Relaxed structures: R-3m LiRhO2(10-14) on F-43m InP(110)

4 cells of LiRhO2(10-14) on 3 of InP(110), with [20-2-1] along [001]; the film is strained by +2.9% and +1.0% in the plane and −1.7% along its normal. The learned potential PET-MAD placed the film on the substrate, for up to three pairs of terminations. DFT then relaxed up to 6 Å on each side of the interface, with the rest of the substrate held and the rest of the film rigid, and the same atoms of each slab alone.

The interface (33 In, 36 Li, 72 O, 33 P and 36 Rh atoms), relaxed in r2SCAN+rVV10:
210
Lattice="0 5.886 0 -12.4861 0 0 0 0 53.76" pbc="T T F"
P -10.407 4.235 6.994
P -6.245 4.235 6.994
P -2.083 4.235 6.994
In -8.327 5.468 7.655
In -4.165 5.468 7.655
In -0.003 5.468 7.655
In -10.403 2.93 9.214
In -6.24 2.93 9.214
In -2.079 2.93 9.214
P -12.484 1.466 9.314
P -8.322 1.466 9.314
P -4.16 1.466 9.314
P -10.404 4.383 11.348
P -6.242 4.383 11.348
P -2.08 4.383 11.348
In -12.484 5.865 11.408
In -8.322 5.865 11.408
In -4.16 5.865 11.408
P -8.324 1.472 13.454
P -4.162 1.472 13.454
P 0 1.472 13.454
In -10.405 2.943 13.454
In -6.243 2.943 13.454
In -2.081 2.943 13.454
In -8.324 0 15.535
In -4.162 0 15.535
In 0 0 15.535
P -10.405 4.415 15.535
P -6.243 4.415 15.535
P -2.081 4.415 15.535
P -8.324 1.472 17.616
P -4.162 1.472 17.616
P 0 1.472 17.616
In -10.405 2.943 17.616
In -6.243 2.943 17.616
In -2.081 2.943 17.616
In -8.324 0 19.697
In -4.162 0 19.697
In 0 0 19.697
P -10.405 4.415 19.697
P -6.243 4.415 19.697
P -2.081 4.415 19.697
P -8.324 1.472 21.778
P -4.162 1.472 21.778
P 0 1.472 21.778
In -10.405 2.943 21.778
In -6.243 2.943 21.778
In -2.081 2.943 21.778
P -10.456 4.453 23.824
P -6.199 4.454 23.823
In -8.328 5.829 23.805
In -4.111 0.03 23.88
In -0.058 0.03 23.881
P -2.084 4.383 23.912
P -8.33 1.564 25.743
In -10.428 2.916 25.835
In -6.23 2.914 25.831
P -4.132 1.516 25.981
P -0.041 1.518 25.982
In -2.087 3.02 26.11
In -8.332 0.066 27.722
P -10.257 4.413 27.83
P -6.412 4.407 27.827
In -12.302 5.795 27.937
In -4.371 5.794 27.935
P -2.093 4.508 28.179
O -8.322 5.838 29.924
Rh -9.957 4.407 30.08
Rh -6.71 4.399 30.077
O -11.595 5.864 30.087
O -5.081 5.853 30.084
Rh -3.541 4.397 30.215
Rh -0.649 4.403 30.217
O -11.487 3.063 30.321
O -8.335 3.126 30.276
O -5.179 3.05 30.319
Li -10.113 1.413 30.397
Li -6.686 1.392 30.395
O -2.091 2.996 30.466
O -2.099 5.801 30.534
Li -0.684 1.346 30.557
Li -3.582 1.355 30.551
Rh -11.446 2.934 32.342
Rh -8.339 2.93 32.291
Rh -5.231 2.928 32.339
O -9.878 4.315 32.286
O -6.797 4.31 32.283
O -3.723 4.304 32.318
O -0.47 4.307 32.319
Li -8.357 5.76 32.349
O -9.898 1.546 32.361
O -6.782 1.542 32.361
O -3.644 1.61 32.438
O -0.542 1.614 32.438
Rh -2.095 2.958 32.44
Li -11.415 5.74 32.402
Li -5.299 5.737 32.398
Li -2.133 5.769 32.477
Rh -9.897 1.344 34.415
Rh -6.786 1.343 34.415
Rh -3.664 1.36 34.45
Rh -0.531 1.36 34.449
O -11.446 2.717 34.416
O -8.341 2.707 34.372
O -5.236 2.717 34.416
Li -9.873 4.256 34.41
Li -6.829 4.254 34.409
O -11.462 5.874 34.448
O -8.341 5.863 34.444
O -5.219 5.874 34.448
O -2.097 0.002 34.46
O -2.098 2.722 34.494
Li -3.736 4.255 34.469
Li -0.491 4.26 34.468
O -9.903 1.127 36.473
O -6.782 1.127 36.473
O -3.66 1.127 36.473
O -0.539 1.127 36.473
Li -11.464 2.703 36.491
Li -8.343 2.703 36.491
Li -5.221 2.703 36.491
Li -2.1 2.703 36.491
O -9.903 4.279 36.51
O -6.782 4.279 36.51
O -3.66 4.279 36.51
O -0.539 4.279 36.51
Rh -11.464 5.646 36.492
Rh -8.342 5.646 36.492
Rh -5.221 5.646 36.492
Rh -2.099 5.646 36.492
O -11.464 5.418 38.538
O -8.342 5.418 38.538
O -5.221 5.418 38.538
O -2.099 5.418 38.538
Li -9.903 1.108 38.556
Li -6.782 1.108 38.556
Li -3.66 1.108 38.556
Li -0.539 1.108 38.556
O -11.464 2.683 38.574
O -8.342 2.683 38.574
O -5.221 2.683 38.574
O -2.099 2.683 38.574
Rh -9.903 4.051 38.556
Rh -6.782 4.051 38.556
Rh -3.66 4.051 38.556
Rh -0.539 4.051 38.556
O -9.903 1.088 40.639
O -6.782 1.088 40.639
O -3.66 1.088 40.639
O -0.539 1.088 40.639
Rh -11.464 2.455 40.621
Rh -8.342 2.455 40.621
Rh -5.221 2.455 40.621
Rh -2.099 2.455 40.621
O -9.903 3.823 40.602
O -6.782 3.823 40.602
O -3.66 3.823 40.602
O -0.539 3.823 40.602
Li -11.464 5.399 40.621
Li -8.343 5.399 40.621
Li -5.221 5.399 40.621
Li -2.1 5.399 40.621
Li -9.928 3.831 42.621
Li -6.806 3.831 42.621
Li -3.684 3.831 42.621
Li -0.563 3.831 42.621
Rh -9.901 0.86 42.674
Rh -6.78 0.86 42.674
Rh -3.658 0.86 42.674
Rh -0.537 0.86 42.674
O -11.46 2.231 42.672
O -8.338 2.231 42.672
O -5.217 2.231 42.672
O -2.095 2.231 42.672
O -11.46 5.379 42.657
O -8.338 5.379 42.657
O -5.217 5.379 42.657
O -2.095 5.379 42.657
O -9.901 0.61 44.705
O -6.779 0.61 44.705
O -3.658 0.61 44.705
O -0.536 0.61 44.705
Rh -11.463 5.141 44.737
Rh -8.342 5.141 44.737
Rh -5.22 5.141 44.737
Rh -2.099 5.141 44.737
Li -11.483 2.19 44.757
Li -8.361 2.19 44.757
Li -5.24 2.19 44.757
Li -2.118 2.19 44.757
O -9.901 3.789 44.82
O -6.779 3.789 44.82
O -3.658 3.789 44.82
O -0.536 3.789 44.82
Li -9.906 0.817 46.737
Li -6.784 0.817 46.737
Li -3.663 0.817 46.737
Li -0.541 0.817 46.737
O -11.467 2.237 46.733
O -8.346 2.237 46.733
O -5.224 2.237 46.733
O -2.103 2.237 46.733
Rh -9.907 3.566 46.795
Rh -6.786 3.566 46.795
Rh -3.664 3.566 46.795
Rh -0.542 3.566 46.795
O -11.468 4.95 46.761
O -8.347 4.95 46.761
O -5.225 4.95 46.761
O -2.104 4.95 46.761

The strained slab of R-3m LiRhO2(10-14) alone (36 Li, 72 O and 36 Rh atoms), relaxed in r2SCAN+rVV10:
144
Lattice="0 5.886 0 -12.4861 0 0 0 0 30.24" pbc="T T F"
O -11.446 0.003 6.908
O -8.325 0.004 6.908
O -5.203 0.003 6.908
O -2.082 0.004 6.908
Li -10.052 1.469 6.931
Li -6.931 1.47 6.931
Li -3.809 1.47 6.931
Li -0.685 1.469 6.931
O -11.438 3.183 6.901
O -8.316 3.183 6.901
O -5.195 3.184 6.901
O -2.073 3.183 6.9
Rh -9.885 4.584 6.862
Rh -6.764 4.585 6.862
Rh -3.642 4.585 6.862
Rh -0.521 4.584 6.862
O -9.89 4.329 8.826
O -6.768 4.329 8.826
O -3.647 4.329 8.826
O -0.525 4.329 8.826
Li -11.518 0.061 8.9
Li -8.397 0.061 8.9
Li -5.276 0.062 8.9
Li -2.154 0.06 8.9
Rh -11.454 2.987 8.915
Rh -8.333 2.988 8.915
Rh -5.211 2.987 8.915
Rh -2.09 2.987 8.915
O -9.893 1.639 8.965
O -6.771 1.639 8.965
O -3.65 1.639 8.965
O -0.528 1.639 8.965
O -11.462 0.016 11.005
O -8.341 0.017 11.006
O -5.219 0.016 11.005
O -2.098 0.017 11.006
Rh -9.902 1.385 10.995
Rh -6.78 1.385 10.995
Rh -3.659 1.385 10.995
Rh -0.537 1.385 10.995
O -11.462 2.748 10.996
O -8.341 2.747 10.996
O -5.219 2.748 10.996
O -2.097 2.747 10.996
Li -9.922 4.287 11.038
Li -6.8 4.287 11.038
Li -3.679 4.288 11.038
Li -0.558 4.287 11.038
O -9.905 1.157 13.035
O -6.783 1.157 13.035
O -3.662 1.157 13.035
O -0.54 1.157 13.035
Li -11.466 2.733 13.053
Li -8.344 2.733 13.053
Li -5.223 2.733 13.053
Li -2.101 2.733 13.053
O -9.905 4.309 13.072
O -6.783 4.309 13.072
O -3.662 4.309 13.072
O -0.54 4.309 13.072
Rh -11.466 5.676 13.054
Rh -8.344 5.676 13.054
Rh -5.223 5.676 13.054
Rh -2.101 5.676 13.054
Li -9.905 1.138 15.118
Li -6.783 1.138 15.118
Li -3.662 1.138 15.118
Li -0.54 1.138 15.118
O -11.466 2.713 15.137
O -8.344 2.713 15.137
O -5.222 2.713 15.137
O -2.101 2.713 15.137
Rh -9.905 4.08 15.118
Rh -6.783 4.08 15.118
Rh -3.662 4.08 15.118
Rh -0.54 4.08 15.118
O -11.466 5.448 15.1
O -8.344 5.448 15.1
O -5.222 5.448 15.1
O -2.101 5.448 15.1
O -9.905 1.118 17.201
O -6.783 1.118 17.201
O -3.662 1.118 17.201
O -0.54 1.118 17.201
Rh -11.466 2.485 17.183
Rh -8.344 2.485 17.183
Rh -5.223 2.485 17.183
Rh -2.101 2.485 17.183
O -9.905 3.853 17.165
O -6.783 3.853 17.165
O -3.662 3.853 17.165
O -0.54 3.853 17.165
Li -11.466 5.429 17.183
Li -8.344 5.429 17.183
Li -5.223 5.429 17.183
Li -2.101 5.429 17.183
Rh -9.903 0.89 19.236
Rh -6.781 0.89 19.236
Rh -3.66 0.89 19.236
Rh -0.538 0.89 19.236
O -11.461 2.261 19.234
O -8.34 2.261 19.234
O -5.218 2.261 19.234
O -2.097 2.261 19.234
Li -9.929 3.861 19.183
Li -6.808 3.861 19.183
Li -3.686 3.861 19.183
Li -0.564 3.861 19.183
O -11.461 5.409 19.219
O -8.34 5.409 19.219
O -5.218 5.409 19.219
O -2.097 5.409 19.219
O -9.902 0.639 21.267
O -6.781 0.639 21.267
O -3.659 0.639 21.267
O -0.537 0.639 21.267
Li -11.485 2.22 21.319
Li -8.363 2.22 21.319
Li -5.242 2.22 21.319
Li -2.12 2.22 21.319
Rh -11.465 5.171 21.299
Rh -8.343 5.171 21.299
Rh -5.222 5.171 21.299
Rh -2.1 5.171 21.299
O -9.902 3.819 21.382
O -6.781 3.819 21.382
O -3.659 3.819 21.382
O -0.538 3.819 21.382
Li -9.907 0.847 23.299
Li -6.786 0.847 23.299
Li -3.664 0.847 23.299
Li -0.543 0.847 23.299
O -11.469 2.267 23.295
O -8.347 2.267 23.295
O -5.226 2.267 23.295
O -2.104 2.267 23.295
O -11.47 4.98 23.323
O -8.348 4.98 23.323
O -5.227 4.98 23.323
O -2.105 4.98 23.323
Rh -9.909 3.596 23.358
Rh -6.787 3.596 23.358
Rh -3.666 3.596 23.358
Rh -0.544 3.596 23.358
